Relaxed surfaces of ZrTh3Na8Te12 (C2)

Miller indices refer to the conventional cell with roughly a = 8.9 Å, b = 27.2 Å, c = 7.8 Å, beta = 125.4°. A slab's termination, or an adsorbate's site, needn't be the most stable one. Unless it was free, the lattice is the bulk crystal's, which may come from another functional.

A (26-1) slab (24 Na, 36 Te, 9 Th and 3 Zr atoms), relaxed in r2SCAN with the first 24 atoms held:
72
Lattice="12.8105 0 0 -0.2168 19.1948 0 0 0 22.499" pbc="T T F"
Te 6.44 10.26 11.009
Te 9.692 13.592 11.143
Te 3.487 0.697 11.191
Te 9.757 0.676 11.212
Te 0.176 4.174 11.211
Na 6.55 7.085 11.202
Te 0.182 10.092 11.177
Th 3.311 10.268 11.186
Na 0.072 13.526 11.244
Na 6.478 13.517 11.236
Na 3.239 16.679 11.199
Th 6.622 0.779 11.294
Na 3.383 3.939 11.255
Na 9.789 3.944 11.26
Zr 0.145 7.149 11.266
Te 3.097 7.167 11.29
Te 10.002 7.174 11.284
Na 9.716 10.353 11.271
Te 3.263 13.424 11.311
Th 9.644 16.738 11.258
Te -0.038 16.808 11.349
Te 6.516 16.829 11.327
Na 0.217 0.836 11.352
Te 6.591 3.894 11.49
Te 6.606 13.144 7.683
Te 3.191 3.819 7.758
Te 6.536 7.469 7.788
Te -0.112 13.422 7.788
Te 3.201 16.883 7.83
Te 9.886 3.934 7.854
Te 0.259 0.847 7.993
Na 6.653 4.187 8.017
Na 9.678 7.092 8.042
Na 0.058 10.326 8.038
Te 9.456 10.338 7.952
Na 3.158 13.651 7.961
Na 0.054 16.607 8.032
Na 9.787 0.783 8.05
Na 3.402 7.155 8.102
Te 3.604 10.433 8.08
Th 9.698 13.422 8.118
Te 9.581 16.576 8.105
Na 6.332 16.7 8.125
Th 3.364 0.688 8.179
Te 6.472 0.926 8.156
Th 0.064 3.973 8.217
Te 0.134 7.081 8.293
Zr 6.532 10.226 8.263
Zr 6.536 4.014 14.25
Te 0.071 6.964 14.194
Th 9.744 7.149 14.277
Th 3.399 13.554 14.327
Na 9.938 0.837 14.424
Te 6.69 1.061 14.41
Te 6.649 6.953 14.43
Na 3.409 7.105 14.427
Na 0.058 10.327 14.356
Te 3.334 10.422 14.351
Na 6.596 10.394 14.419
Te 9.807 16.639 14.4
Th 0.106 16.834 14.356
Na 3.473 0.85 14.513
Na 0.557 3.786 14.469
Na 9.621 13.358 14.479
Na 6.495 16.726 14.488
Te 9.727 10.154 14.645
Te 3.214 16.675 14.57
Te 0.306 0.646 14.687
Te 6.381 13.573 14.651
Te 3.813 4.012 14.813
Te 0.28 13.707 14.767
Te 9.412 4.092 14.876

A (26-1) slab (24 Na, 36 Te, 9 Th and 3 Zr atoms), relaxed in r2SCAN with the first 47 atoms held:
72
Lattice="12.8105 0 0 -0.2168 19.1948 0 0 0 22.499" pbc="T T F"
Te 6.606 13.144 6.433
Te 3.191 3.819 6.508
Te 6.536 7.469 6.538
Te -0.112 13.422 6.538
Te 9.886 3.934 6.604
Te 3.201 16.883 6.58
Te 0.259 0.847 6.743
Te 9.456 10.338 6.702
Na 3.158 13.651 6.711
Na 9.787 0.783 6.8
Na 6.653 4.187 6.767
Na 9.678 7.092 6.792
Na 0.058 10.326 6.788
Te 3.604 10.433 6.83
Na 0.054 16.607 6.782
Th 3.364 0.688 6.929
Te 6.472 0.926 6.906
Na 3.402 7.155 6.852
Th 9.698 13.422 6.868
Te 9.581 16.576 6.855
Na 6.332 16.7 6.875
Th 0.064 3.973 6.967
Te 0.134 7.081 7.043
Zr 6.532 10.226 7.013
Te 6.44 10.26 9.759
Te 3.487 0.697 9.941
Te 0.182 10.092 9.927
Th 3.311 10.268 9.936
Te 9.692 13.592 9.893
Na 3.239 16.679 9.949
Te 9.757 0.676 9.962
Th 6.622 0.779 10.044
Na 3.383 3.939 10.005
Na 9.789 3.944 10.01
Te 0.176 4.174 9.961
Zr 0.145 7.149 10.016
Na 6.55 7.085 9.952
Te 3.097 7.167 10.04
Te 10.002 7.174 10.034
Na 9.716 10.353 10.021
Na 0.072 13.526 9.994
Na 6.478 13.517 9.986
Th 9.644 16.738 10.008
Na 0.217 0.836 10.102
Te 3.263 13.424 10.061
Te -0.038 16.808 10.099
Te 6.516 16.829 10.077
Te 6.598 3.951 9.973
Zr 6.528 4.075 12.769
Te 0.071 6.976 12.951
Th 9.753 7.167 13.013
Te 6.682 1.139 13.12
Te 6.646 6.971 13.139
Na 0.055 10.341 13.101
Te 3.33 10.432 13.103
Na 6.594 10.412 13.147
Th 3.395 13.561 13.075
Th 0.106 16.841 13.106
Na 9.94 0.841 13.156
Na 3.462 0.863 13.227
Na 0.538 3.794 13.173
Na 3.394 7.134 13.164
Na 9.62 13.37 13.223
Te 9.805 16.649 13.153
Na 6.494 16.719 13.229
Te 3.214 16.684 13.317
Te 0.303 0.652 13.441
Te 3.811 4.035 13.371
Te 9.724 10.171 13.388
Te 6.377 13.579 13.401
Te 9.393 4.094 13.467
Te 0.279 13.717 13.523

A (26-1) slab (24 Na, 36 Te, 9 Th and 3 Zr atoms), relaxed in r2SCAN with the first 47 atoms held:
72
Lattice="12.8105 0 0 -0.2168 19.1948 0 0 0 22.499" pbc="T T F"
Te 3.813 4.012 6.436
Te 9.412 4.092 6.373
Te 0.28 13.707 6.482
Te 0.306 0.646 6.562
Te 9.727 10.154 6.605
Te 6.381 13.573 6.598
Na 3.473 0.85 6.736
Te 3.214 16.675 6.679
Na 9.938 0.837 6.825
Te 6.69 1.061 6.839
Na 0.557 3.786 6.78
Te 6.649 6.953 6.819
Na 3.409 7.105 6.822
Na 6.596 10.394 6.83
Na 9.621 13.358 6.77
Te 9.807 16.639 6.849
Na 6.495 16.726 6.761
Na 0.058 10.327 6.893
Te 3.334 10.422 6.898
Th 3.399 13.554 6.922
Th 0.106 16.834 6.893
Zr 6.536 4.014 6.999
Th 9.744 7.149 6.972
Te 0.071 6.964 7.055
Te 6.591 3.894 9.759
Na 0.217 0.836 9.897
Te 3.263 13.424 9.938
Te -0.038 16.808 9.9
Te 6.516 16.829 9.922
Te 9.757 0.676 10.037
Th 6.622 0.779 9.955
Na 3.383 3.939 9.994
Na 9.789 3.944 9.989
Te 0.176 4.174 10.038
Zr 0.145 7.149 9.983
Na 6.55 7.085 10.047
Te 3.097 7.167 9.959
Te 10.002 7.174 9.965
Na 9.716 10.353 9.978
Na 0.072 13.526 10.005
Na 6.478 13.517 10.013
Th 9.644 16.738 9.991
Te 3.487 0.697 10.058
Te 0.182 10.092 10.072
Th 3.311 10.268 10.063
Te 9.692 13.592 10.106
Na 3.239 16.679 10.05
Te 6.484 10.286 10.005
Zr 6.588 10.229 12.783
Th 0.069 3.972 13.03
Te 0.143 7.081 12.959
Th 3.366 0.687 13.069
Te 6.475 0.923 13.093
Na 3.416 7.144 13.127
Te 3.677 10.425 13.135
Th 9.714 13.428 13.118
Te 9.588 16.575 13.147
Na 6.335 16.716 13.11
Na 9.79 0.783 13.197
Na 6.662 4.187 13.189
Na 9.697 7.081 13.184
Na 0.058 10.319 13.198
Te 9.472 10.334 13.236
Na 0.062 16.605 13.209
Te 0.262 0.847 13.254
Te 6.559 7.478 13.309
Na 3.17 13.65 13.257
Te 9.892 3.931 13.394
Te 6.616 13.127 13.448
Te -0.095 13.413 13.45
Te 3.206 16.882 13.417
Te 3.197 3.817 13.491

A (26-1) slab with CO added as an adsorbate (1 C, 24 Na, 1 O, 36 Te, 9 Th and 3 Zr atoms), relaxed in r2SCAN with the first 47 atoms held:
74
Lattice="12.8105 0 0 -0.2168 19.1948 0 0 0 22.499" pbc="T T F"
Te 6.606 13.144 6.433
Te 3.191 3.819 6.508
Te 6.536 7.469 6.538
Te -0.112 13.422 6.538
Te 9.886 3.934 6.604
Te 3.201 16.883 6.58
Te 0.259 0.847 6.743
Te 9.456 10.338 6.702
Na 3.158 13.651 6.711
Na 9.787 0.783 6.8
Na 6.653 4.187 6.767
Na 9.678 7.092 6.792
Na 0.058 10.326 6.788
Te 3.604 10.433 6.83
Na 0.054 16.607 6.782
Th 3.364 0.688 6.929
Te 6.472 0.926 6.906
Na 3.402 7.155 6.852
Th 9.698 13.422 6.868
Te 9.581 16.576 6.855
Na 6.332 16.7 6.875
Th 0.064 3.973 6.967
Te 0.134 7.081 7.043
Zr 6.532 10.226 7.013
Te 6.44 10.26 9.759
Te 3.487 0.697 9.941
Te 0.182 10.092 9.927
Th 3.311 10.268 9.936
Te 9.692 13.592 9.893
Na 3.239 16.679 9.949
Te 9.757 0.676 9.962
Th 6.622 0.779 10.044
Na 3.383 3.939 10.005
Na 9.789 3.944 10.01
Te 0.176 4.174 9.961
Zr 0.145 7.149 10.016
Na 6.55 7.085 9.952
Te 3.097 7.167 10.04
Te 10.002 7.174 10.034
Na 9.716 10.353 10.021
Na 0.072 13.526 9.994
Na 6.478 13.517 9.986
Th 9.644 16.738 10.008
Na 0.217 0.836 10.102
Te 3.263 13.424 10.061
Te -0.038 16.808 10.099
Te 6.516 16.829 10.077
Te 6.616 3.926 9.953
Zr 6.481 4.072 12.821
Te 0.082 6.99 12.957
Th 9.776 7.16 13.01
Na 9.927 0.822 13.147
Te 6.657 1.114 13.148
Na 0.047 10.352 13.099
Te 3.33 10.428 13.105
Th 3.391 13.558 13.075
Th 0.098 16.834 13.106
Na 3.436 0.845 13.212
Na 0.37 3.787 13.178
Te 6.653 6.94 13.249
Na 3.388 7.148 13.166
Na 6.584 10.423 13.165
Na 9.615 13.366 13.217
Te 9.798 16.639 13.154
Na 6.487 16.71 13.233
Te 3.736 4.034 13.328
Te 3.207 16.678 13.32
Te 0.286 0.642 13.448
Te 9.467 4.082 13.368
Te 9.71 10.166 13.377
Te 6.373 13.577 13.406
Te 0.274 13.708 13.518
C 6.623 3.845 15.139
O 6.672 3.745 16.267

A (26-1) slab with CO added as an adsorbate (1 C, 24 Na, 1 O, 36 Te, 9 Th and 3 Zr atoms), relaxed in r2SCAN with the first 47 atoms held:
74
Lattice="12.8105 0 0 -0.2168 19.1948 0 0 0 22.499" pbc="T T F"
Te 3.813 4.012 6.436
Te 9.412 4.092 6.373
Te 0.28 13.707 6.482
Te 0.306 0.646 6.562
Te 9.727 10.154 6.605
Te 6.381 13.573 6.598
Na 3.473 0.85 6.736
Te 3.214 16.675 6.679
Na 9.938 0.837 6.825
Te 6.69 1.061 6.839
Na 0.557 3.786 6.78
Te 6.649 6.953 6.819
Na 3.409 7.105 6.822
Na 6.596 10.394 6.83
Na 9.621 13.358 6.77
Te 9.807 16.639 6.849
Na 6.495 16.726 6.761
Na 0.058 10.327 6.893
Te 3.334 10.422 6.898
Th 3.399 13.554 6.922
Th 0.106 16.834 6.893
Zr 6.536 4.014 6.999
Th 9.744 7.149 6.972
Te 0.071 6.964 7.055
Te 6.591 3.894 9.759
Na 0.217 0.836 9.897
Te 3.263 13.424 9.938
Te -0.038 16.808 9.9
Te 6.516 16.829 9.922
Te 9.757 0.676 10.037
Th 6.622 0.779 9.955
Na 3.383 3.939 9.994
Na 9.789 3.944 9.989
Te 0.176 4.174 10.038
Zr 0.145 7.149 9.983
Na 6.55 7.085 10.047
Te 3.097 7.167 9.959
Te 10.002 7.174 9.965
Na 9.716 10.353 9.978
Na 0.072 13.526 10.005
Na 6.478 13.517 10.013
Th 9.644 16.738 9.991
Te 3.487 0.697 10.058
Te 0.182 10.092 10.072
Th 3.311 10.268 10.063
Te 9.692 13.592 10.106
Na 3.239 16.679 10.05
Te 6.485 10.29 10.024
Zr 6.572 10.216 12.803
Th 0.066 3.967 13.03
Te 0.14 7.076 12.961
Th 3.364 0.682 13.068
Te 6.471 0.923 13.095
Na 3.41 7.134 13.127
Te 3.663 10.416 13.139
Na 6.339 16.721 13.116
Na 9.791 0.774 13.198
Na 6.66 4.176 13.191
Na 9.695 7.068 13.19
Na 0.073 10.31 13.2
Te 9.468 10.321 13.248
Th 9.71 13.438 13.159
Na 0.054 16.593 13.225
Te 9.585 16.591 13.154
Te 0.262 0.843 13.255
Te 6.554 7.467 13.324
Na 3.183 13.644 13.291
Te 9.89 3.922 13.397
Te 3.205 16.874 13.415
Te 3.193 3.812 13.493
Te 6.611 13.09 13.546
Te -0.1 13.394 13.55
C 9.741 12.563 15.742
O 9.769 12.161 16.796

A (26-1) slab (24 Na, 36 Te, 9 Th and 3 Zr atoms), relaxed in HSE06+D4 with the first 47 atoms held:
72
Lattice="12.8105 0 0 -0.2168 19.1948 0 0 0 22.499" pbc="T T F"
Te 6.606 13.144 6.433
Te 3.191 3.819 6.508
Te 6.536 7.469 6.538
Te -0.112 13.422 6.538
Te 9.886 3.934 6.604
Te 3.201 16.883 6.58
Te 0.259 0.847 6.743
Te 9.456 10.338 6.702
Na 3.158 13.651 6.711
Na 9.787 0.783 6.8
Na 6.653 4.187 6.767
Na 9.678 7.092 6.792
Na 0.058 10.326 6.788
Te 3.604 10.433 6.83
Na 0.054 16.607 6.782
Th 3.364 0.688 6.929
Te 6.472 0.926 6.906
Na 3.402 7.155 6.852
Th 9.698 13.422 6.868
Te 9.581 16.576 6.855
Na 6.332 16.7 6.875
Th 0.064 3.973 6.967
Te 0.134 7.081 7.043
Zr 6.532 10.226 7.013
Te 6.44 10.26 9.759
Te 3.487 0.697 9.941
Te 0.182 10.092 9.927
Th 3.311 10.268 9.936
Te 9.692 13.592 9.893
Na 3.239 16.679 9.949
Te 9.757 0.676 9.962
Th 6.622 0.779 10.044
Na 3.383 3.939 10.005
Na 9.789 3.944 10.01
Te 0.176 4.174 9.961
Zr 0.145 7.149 10.016
Na 6.55 7.085 9.952
Te 3.097 7.167 10.04
Te 10.002 7.174 10.034
Na 9.716 10.353 10.021
Na 0.072 13.526 9.994
Na 6.478 13.517 9.986
Th 9.644 16.738 10.008
Na 0.217 0.836 10.102
Te 3.263 13.424 10.061
Te -0.038 16.808 10.099
Te 6.516 16.829 10.077
Te 6.604 3.933 10.042
Zr 6.526 4.055 12.853
Te 0.07 6.952 12.913
Th 9.772 7.182 12.978
Th 3.405 13.583 13.027
Te 6.68 1.107 13.112
Na 0.491 3.774 13.125
Te 6.676 6.961 13.116
Na 0.057 10.37 13.088
Te 3.345 10.466 13.073
Na 9.622 13.378 13.147
Te 9.823 16.615 13.117
Th 0.112 16.836 13.059
Na 3.447 0.832 13.203
Na 9.94 0.858 13.161
Na 3.374 7.139 13.186
Na 6.6 10.445 13.154
Te 3.213 16.69 13.238
Na 6.502 16.739 13.19
Te 3.81 4.02 13.346
Te 9.722 10.177 13.305
Te 6.381 13.608 13.293
Te 0.304 0.639 13.355
Te 9.428 4.112 13.44
Te 0.293 13.729 13.43
